Relaxed structures from a DFT study of a Si vacancy near the interface of SiO2 on the polar faces of 4H-SiC

They can include metastable forms and reference structures, such as a clean host or a free molecule. Learned potentials proposed many of the starting structures, and made any amorphous part.

A periodic cell (C182H16O126Si239, charge -2), relaxed in HSE06:
563
Lattice="10.6704 11.089 0 -11.524 11.089 0 -0.8096 0.6209 25.9901" pbc="T T T"
C 4.06 4.625 0.525
C 3.627 15.715 0.518
C 3.165 7.616 0.644
C 2.735 18.704 0.645
C 0.969 5.29 0.737
C -4.947 6.853 0.715
C 6.154 6.853 0.728
C -2.828 9.023 0.709
C 8.268 9.02 0.725
C -3.563 12.128 0.75
C 7.534 12.126 0.75
C -6.589 12.714 0.666
C 4.505 12.715 0.663
C 1.885 2.368 0.778
C -1.084 3.04 0.806
C -1.915 6.057 0.814
C 0.18 8.28 0.815
C -5.796 9.807 0.79
C 5.304 9.808 0.797
C -8.784 10.549 0.777
C 2.315 10.554 0.777
C -0.678 11.197 0.786
C 10.42 11.189 0.788
C 1.453 13.466 0.785
C -1.514 14.137 0.818
C -4.492 14.972 0.808
C 6.602 14.969 0.793
C 0.537 16.383 0.752
C -2.345 17.148 0.838
C -0.252 19.364 0.833
Si 2.75 5.843 1.192
Si 2.317 16.932 1.198
Si -6.228 8.077 1.349
Si -4.068 10.318 1.284
Si 7.031 10.316 1.3
Si -7.899 13.976 1.254
Si 3.195 13.979 1.254
Si -5.786 16.211 1.328
Si 5.304 16.208 1.31
Si 0.606 3.568 1.404
Si -2.363 4.309 1.405
Si -0.228 6.574 1.448
Si -3.247 7.312 1.358
Si 4.874 8.078 1.356
Si 1.892 8.81 1.361
Si -1.119 9.491 1.388
Si -7.067 11.032 1.378
Si 4.033 11.034 1.381
Si -10.069 11.738 1.405
Si 1.029 11.745 1.402
Si -4.926 13.258 1.379
Si 6.168 13.255 1.371
Si 0.173 14.665 1.423
Si -2.79 15.404 1.434
Si -3.673 18.4 1.39
Si 1.459 19.896 1.369
Si -1.548 20.574 1.41
Si 9.202 12.442 1.52
Si -1.898 12.45 1.525
Si -0.661 17.662 1.48
C 2.748 5.832 3.135
C 2.318 16.921 3.137
C -3.226 7.307 3.235
C -6.227 8.06 3.224
C 4.874 8.063 3.229
C 1.902 8.795 3.242
C -4.069 10.299 3.192
C 7.032 10.302 3.208
C -7.069 11.022 3.249
C -7.907 13.976 3.173
C 3.19 13.978 3.174
C -5.794 16.193 3.223
C 5.296 16.19 3.204
C 1.47 19.881 3.246
C 0.616 3.596 3.275
C -2.365 4.345 3.271
C -0.224 6.559 3.296
C -1.101 9.509 3.263
C 4.033 11.026 3.253
C -10.061 11.743 3.276
C 1.039 11.747 3.273
C 9.172 12.464 3.349
C -4.93 13.23 3.259
C 6.164 13.229 3.25
C 0.183 14.694 3.294
C -2.792 15.438 3.299
C -0.657 17.646 3.325
C -3.652 18.395 3.265
C -1.531 20.594 3.283
C -1.929 12.469 3.355
Si 2.339 4.115 3.832
Si 4.447 6.334 3.841
Si -4.513 8.558 3.838
Si 1.909 15.207 3.841
Si 4.012 17.418 3.837
Si 0.207 1.881 3.936
Si -0.655 4.831 3.9
Si -3.665 5.582 3.861
Si 1.495 7.062 3.86
Si -1.52 7.791 3.891
Si 6.59 8.559 3.87
Si -7.502 9.292 3.879
Si 3.606 9.296 3.881
Si 0.615 10.016 3.888
Si -2.378 10.737 3.901
Si 8.722 10.734 3.925
Si -5.36 11.504 3.866
Si 5.744 11.504 3.881
Si -8.345 12.255 3.868
Si 2.757 12.258 3.869
Si -0.219 12.976 3.938
Si -3.228 13.724 3.936
Si 7.869 13.709 3.904
Si -6.218 14.467 3.86
Si 4.879 14.465 3.856
Si -4.08 16.675 3.916
Si 1.06 18.148 3.887
Si -1.949 18.877 3.946
Si 0.183 21.098 3.905
Si -1.093 15.928 3.957
C 2.338 4.116 5.736
C -3.658 5.581 5.746
C 4.447 6.336 5.733
C 1.489 7.063 5.749
C -4.515 8.545 5.731
C 6.587 8.553 5.746
C -5.364 11.481 5.745
C -6.22 14.457 5.747
C 4.885 14.458 5.749
C 1.916 15.203 5.74
C 4.021 17.416 5.733
C 0.197 1.885 5.804
C -0.658 4.836 5.773
C -1.518 7.789 5.766
C -7.501 9.286 5.764
C 3.603 9.294 5.767
C 0.617 10.016 5.775
C -2.382 10.729 5.769
C 8.721 10.741 5.797
C 5.743 11.495 5.766
C -8.348 12.248 5.763
C 2.757 12.251 5.764
C -0.227 12.971 5.8
C -3.229 13.723 5.815
C 7.868 13.709 5.779
C -1.097 15.925 5.831
C -4.078 16.669 5.805
C 1.057 18.145 5.759
C -1.946 18.878 5.811
C 0.187 21.103 5.79
Si 0.637 3.615 6.384
Si -2.372 4.347 6.377
Si 2.762 5.835 6.386
Si -0.218 6.564 6.37
Si -3.239 7.312 6.359
Si -6.224 8.05 6.372
Si 4.892 8.059 6.392
Si 1.906 8.788 6.393
Si -1.091 9.512 6.392
Si -4.091 10.256 6.385
Si 7.014 10.253 6.424
Si -7.072 11.004 6.389
Si 4.038 11.014 6.398
Si -10.05 11.737 6.414
Si 1.055 11.746 6.403
Si -1.949 12.459 6.375
Si 9.148 12.465 6.398
Si -4.95 13.202 6.368
Si 6.157 13.213 6.387
Si -7.917 13.969 6.387
Si 3.183 13.973 6.393
Si 0.211 14.711 6.394
Si -5.798 16.195 6.372
Si 5.297 16.189 6.365
Si 2.322 16.925 6.404
Si 1.465 19.86 6.414
Si -1.522 20.591 6.435
Si -2.794 15.467 6.528
Si -0.664 17.653 6.498
Si -3.652 18.399 6.485
C -0.214 6.565 8.243
C -3.239 7.318 8.231
C -1.931 12.382 8.228
C -5.004 13.139 8.23
C -5.822 16.187 8.235
C 5.31 16.19 8.245
C 0.64 3.619 8.259
C -2.364 4.348 8.251
C 2.746 5.834 8.279
C -6.218 8.049 8.263
C 4.853 8.051 8.279
C 1.894 8.788 8.28
C -1.086 9.496 8.27
C -4.094 10.252 8.27
C 7.017 10.29 8.309
C -7.085 10.994 8.278
C 4.038 11.011 8.291
C -10.054 11.749 8.298
C 1.062 11.741 8.285
C 9.15 12.472 8.266
C 6.156 13.215 8.266
C -7.929 13.963 8.279
C 3.196 13.962 8.287
C 0.232 14.692 8.254
C 2.353 16.9 8.294
C -0.554 17.667 8.287
C -3.742 18.467 8.273
C 1.474 19.886 8.298
C -1.518 20.606 8.306
C -2.846 15.228 8.394
Si -1.058 3.093 8.848
Si -1.936 6.106 8.819
Si -1.443 14.075 8.796
Si -4.624 14.861 8.78
Si 6.568 14.941 8.835
Si 1.05 5.335 8.907
Si -4.939 6.823 8.881
Si 3.182 7.562 8.914
Si 0.197 8.281 8.893
Si -2.805 9.031 8.887
Si -5.803 9.769 8.907
Si 5.318 9.766 8.92
Si -8.781 10.5 8.912
Si 2.338 10.511 8.91
Si -0.647 11.216 8.882
Si -3.658 11.98 8.875
Si 7.445 11.996 8.918
Si -6.68 12.704 8.916
Si 4.46 12.731 8.938
Si -9.624 13.476 8.92
Si 1.49 13.482 8.915
Si -7.499 15.691 8.907
Si 3.614 15.69 8.916
Si 0.589 16.457 8.908
Si -5.319 17.927 8.882
Si 2.743 18.638 8.91
Si -0.259 19.312 8.906
Si -3.239 20.06 8.906
Si -1.1 22.325 8.911
Si -2.786 15.483 10.314
C -4.568 14.931 10.627
C -1.044 3.095 10.709
C -1.935 6.125 10.666
C -1.46 14.169 10.655
C 6.561 14.938 10.685
C 1.048 5.344 10.816
C -4.931 6.834 10.778
C -7.905 7.568 10.822
C 3.187 7.57 10.821
C 0.193 8.294 10.783
C -2.803 9.048 10.78
C -5.792 9.786 10.811
C 5.311 9.786 10.83
C -8.779 10.52 10.803
C 2.332 10.524 10.799
C -11.767 11.269 10.806
C -0.657 11.263 10.765
C -3.648 12.011 10.774
C 7.455 12.007 10.831
C -6.662 12.733 10.836
C -9.621 13.499 10.826
C 1.487 13.497 10.818
C -7.494 15.699 10.811
C 3.62 15.699 10.825
C 0.636 16.428 10.835
C -5.369 17.923 10.793
C -0.255 19.359 10.813
C -3.221 20.103 10.818
C 4.457 12.741 10.867
Si -2.362 4.357 11.085
Si -5.749 16.187 11.348
C -2.426 16.931 11.283
Si -1.508 1.424 11.448
Si 0.604 3.624 11.45
Si -5.323 5.096 11.381
Si 2.765 5.847 11.441
Si -0.258 6.565 11.387
Si -3.216 7.306 11.373
Si 1.897 8.802 11.409
Si -1.083 9.548 11.371
Si -4.079 10.292 11.402
Si 7.028 10.265 11.441
Si -10.056 11.764 11.402
Si 1.048 11.768 11.386
Si -1.927 12.521 11.365
Si -4.929 13.266 11.36
Si 6.183 13.252 11.444
Si 0.17 14.716 11.42
Si 2.338 16.935 11.449
Si -0.675 17.625 11.448
Si -3.661 18.367 11.433
Si 1.456 19.88 11.414
Si -1.515 20.619 11.399
Si -6.2 8.066 11.45
Si 4.903 8.064 11.459
Si -7.083 11.002 11.462
Si 4.027 11.001 11.474
Si -7.924 13.994 11.479
Si 3.175 13.995 11.489
C -2.661 15.934 12.521
C -2.352 4.359 12.809
C -1.086 9.594 13.239
C 1.044 11.79 13.246
C -5.696 16.208 13.229
C -5.271 5.103 13.263
C 2.788 5.877 13.347
C -0.285 6.554 13.29
C -3.192 7.293 13.271
C -9.19 8.838 13.293
C 1.871 8.815 13.286
C -4.07 10.317 13.292
C 7.015 10.32 13.339
C -10.037 11.792 13.264
C -1.937 12.611 13.318
C -4.872 13.336 13.27
C -3.65 18.458 13.342
C -1.5 20.681 13.278
C -1.509 1.478 13.428
C 0.571 3.646 13.406
C -6.165 8.082 13.398
C 4.913 8.087 13.412
C -7.052 11.021 13.389
C 4.014 11.003 13.403
C 6.195 13.292 13.377
C -7.923 14.034 13.448
C 0.14 14.751 13.378
C 2.377 16.977 13.361
C -0.642 17.703 13.369
C 3.155 14.033 13.456
Si -3.13 14.114 13.531
Si -3.883 16.635 13.71
Si -0.898 4.813 13.836
Si -3.453 5.459 13.781
Si -1.499 7.847 13.823
Si -1.287 15.983 13.763
Si -2.738 2.902 13.864
Si -6.529 6.323 13.912
Si 4.564 6.324 13.895
Si 1.424 7.089 13.883
Si -4.424 8.563 13.936
Si -10.467 10.072 13.879
Si 0.612 10.071 13.862
Si -2.371 10.838 13.874
Si 8.731 10.806 13.929
Si -5.32 11.584 13.911
Si -8.349 12.265 13.95
Si 2.727 12.262 13.947
Si -0.209 13.005 13.944
Si -6.145 14.545 13.908
Si 4.922 14.526 13.947
Si 1.047 18.218 13.925
Si -1.92 18.951 13.874
Si 0.231 1.894 13.986
Si 2.258 4.216 14.025
Si 6.646 8.589 13.996
Si 3.548 9.239 14.024
Si -7.517 9.256 14.022
Si 5.739 11.551 13.96
Si 1.82 15.317 14.023
C -2.813 15.471 14.86
C -2.373 4.43 15.124
H 1.267 7.152 15.332
H 0.942 18.308 15.373
O -6.291 6.186 15.545
O 4.802 6.171 15.526
O -1.548 7.996 15.453
O -10.411 10.235 15.528
O 0.657 10.233 15.51
O -2.354 10.578 15.512
O -5.421 11.638 15.531
O -5.965 14.735 15.547
O -1.999 19.083 15.508
O 2.001 4.504 15.646
O -4.09 8.621 15.567
O 6.966 8.644 15.635
O -7.742 8.978 15.648
O 3.315 8.971 15.647
O 8.737 10.566 15.567
O 5.626 11.575 15.581
O -8.56 12.143 15.584
O 2.502 12.15 15.579
O -0.035 12.76 15.613
O 5.089 14.737 15.581
O 1.561 15.602 15.649
O 0.434 1.678 15.651
H -2.886 15.296 15.928
Si -2.593 9.068 16.087
Si -3.048 20.151 16.139
H -2.39 4.472 16.209
Si -9.984 11.656 16.207
Si 1.076 11.658 16.188
Si -6.319 16.009 16.477
Si 4.761 16.021 16.503
H -1.149 12.861 17.047
H -0.704 1.775 17.072
Si 2.423 5.153 17.073
O 2.466 6.768 17.083
Si -8.012 8.274 17.097
Si 3.075 8.274 17.1
Si -5.299 11.898 17.103
Si 5.785 11.881 17.139
Si 1.98 16.246 17.08
O 2.043 17.86 17.107
O -4.075 12.919 17.332
O 7.019 12.901 17.331
O -7.623 15.661 17.368
O 3.456 15.672 17.391
O -4.826 5.295 17.642
O -5.239 16.379 17.617
O -2.323 9.002 17.657
O -6.636 12.594 17.716
O 4.455 12.601 17.74
O -2.773 20.101 17.709
O -6.561 8.226 17.793
O 4.529 8.229 17.79
O -5.037 10.453 17.804
O -9.869 11.515 17.812
O 1.202 11.513 17.793
O -1.079 1.581 17.94
O 6.053 10.456 17.872
O -1.504 12.67 17.925
O -9.019 9.116 18.049
O 2.071 9.115 18.056
O 1.534 4.623 18.318
O 1.086 15.705 18.318
Si -2.906 13.287 18.378
Si 8.182 13.277 18.382
O -2.381 3.81 18.51
O -2.789 14.91 18.49
Si -5.507 9.121 18.601
Si 5.574 9.108 18.633
O -2.143 6.517 18.684
O -2.568 17.617 18.709
Si -2.692 8.032 18.892
Si -9.612 10.34 18.925
Si 1.477 10.351 18.916
Si -3.135 19.122 18.933
O -4.301 8.123 18.992
O -4.747 19.198 19.035
Si -6.969 13.341 19.117
Si 4.123 13.346 19.141
Si -5.222 5.075 19.235
Si -5.643 16.157 19.209
O -8.53 13.723 19.269
O 2.561 13.725 19.283
O -6.042 14.608 19.397
O 5.046 14.616 19.428
Si -2.401 5.115 19.47
Si -2.825 16.201 19.468
Si 1.894 3.744 19.642
Si 1.455 14.833 19.644
H -6.266 5.982 19.702
O 0.082 10.052 19.665
H -6.692 17.061 19.67
O -0.34 21.128 19.67
O -3.328 12.591 19.778
O 7.758 12.578 19.78
O -6.19 9.612 19.966
O 4.865 9.584 19.99
O -3.876 5.276 20.114
O -8.564 10.678 20.136
O 2.521 10.701 20.129
O -4.306 16.351 20.101
O 0.53 3.05 20.172
O -2.042 8.628 20.23
O 0.097 14.133 20.178
O -6.555 12.29 20.261
O 4.541 12.287 20.277
O -2.481 19.721 20.269
O -1.312 4.891 20.636
Si -7.019 10.802 20.648
O -1.749 15.967 20.644
Si 4.064 10.801 20.659
Si -1.001 9.71 20.811
Si -1.425 20.803 20.824
O 2.445 4.679 20.875
O 2.004 15.777 20.872
Si -0.512 3.634 21.278
O -1.847 10.997 21.308
O 9.265 11.011 21.314
Si -2.841 12.279 21.279
Si 8.256 12.282 21.282
Si -0.943 14.716 21.287
O -1.55 2.495 21.727
O -1.972 13.571 21.74
O 1.064 6.712 21.767
O 0.618 17.803 21.773
O -0.253 9.012 22.068
O -0.676 20.111 22.082
Si 1.667 5.262 22.18
O -6.57 10.714 22.201
O 4.521 10.716 22.211
O 6.932 12.048 22.207
O -4.169 12.051 22.2
Si 1.228 16.355 22.18
O 0.419 4.238 22.477
O -0.012 15.325 22.483
Si 0.193 7.639 22.77
Si -0.243 18.732 22.781
Si -5.465 11.546 23.063
Si 5.634 11.543 23.07
O -1.119 6.783 23.225
O -1.558 17.885 23.242
O 2.541 5.503 23.517
O 2.109 16.595 23.513
O -6.294 12.666 23.848
O 4.807 12.668 23.853
O -2.255 4.448 24.129
O 1.142 7.925 24.053
O -2.687 15.548 24.138
O 0.712 19.012 24.06
O -7.422 14.783 24.245
O 3.671 14.784 24.24
O -1.343 2.016 24.34
O -6.027 5.988 24.328
O -7.171 8.176 24.29
O -4.432 8.246 24.305
O 3.931 8.174 24.296
O 6.174 10.649 24.286
O -4.926 10.651 24.279
O -1.769 13.121 24.347
O -6.449 17.076 24.337
O -4.858 19.334 24.312
O -8.719 10.11 24.356
O 2.377 10.11 24.356
O -2.388 10.378 24.36
O -11.099 11.244 24.359
O -0.002 11.251 24.358
O -8.891 12.658 24.389
O 2.206 12.659 24.384
O -2.814 21.454 24.368
Si -1.501 5.866 24.496
Si -1.938 16.967 24.514
Si -7.845 16.26 24.633
Si 3.245 16.26 24.627
Si -5.787 7.509 24.844
Si -8.664 8.558 24.793
Si 2.437 8.558 24.791
Si -3.787 9.674 24.849
Si -7.443 13.288 24.775
Si 3.653 13.29 24.773
Si 5.314 7.507 24.856
Si 7.309 9.669 24.863
Si -9.6 11.314 24.932
Si 1.498 11.317 24.93
Si -1.467 11.63 24.918
Si 9.63 11.616 24.921
Si -2.297 3.11 25.077
Si -2.725 14.211 25.087
O -0.094 5.662 25.313
O -0.531 16.761 25.328
O -2.545 6.75 25.37
O -4.076 13.23 25.365
O 7.022 13.223 25.363
O -2.984 17.841 25.393
H 0.993 2.995 25.675
H -0.646 8.856 25.711
H -6.639 10.438 25.688
H 4.468 10.44 25.695
H 0.554 14.102 25.682
H -5.265 15.585 25.705
H 5.822 15.575 25.689
H -1.087 19.931 25.729
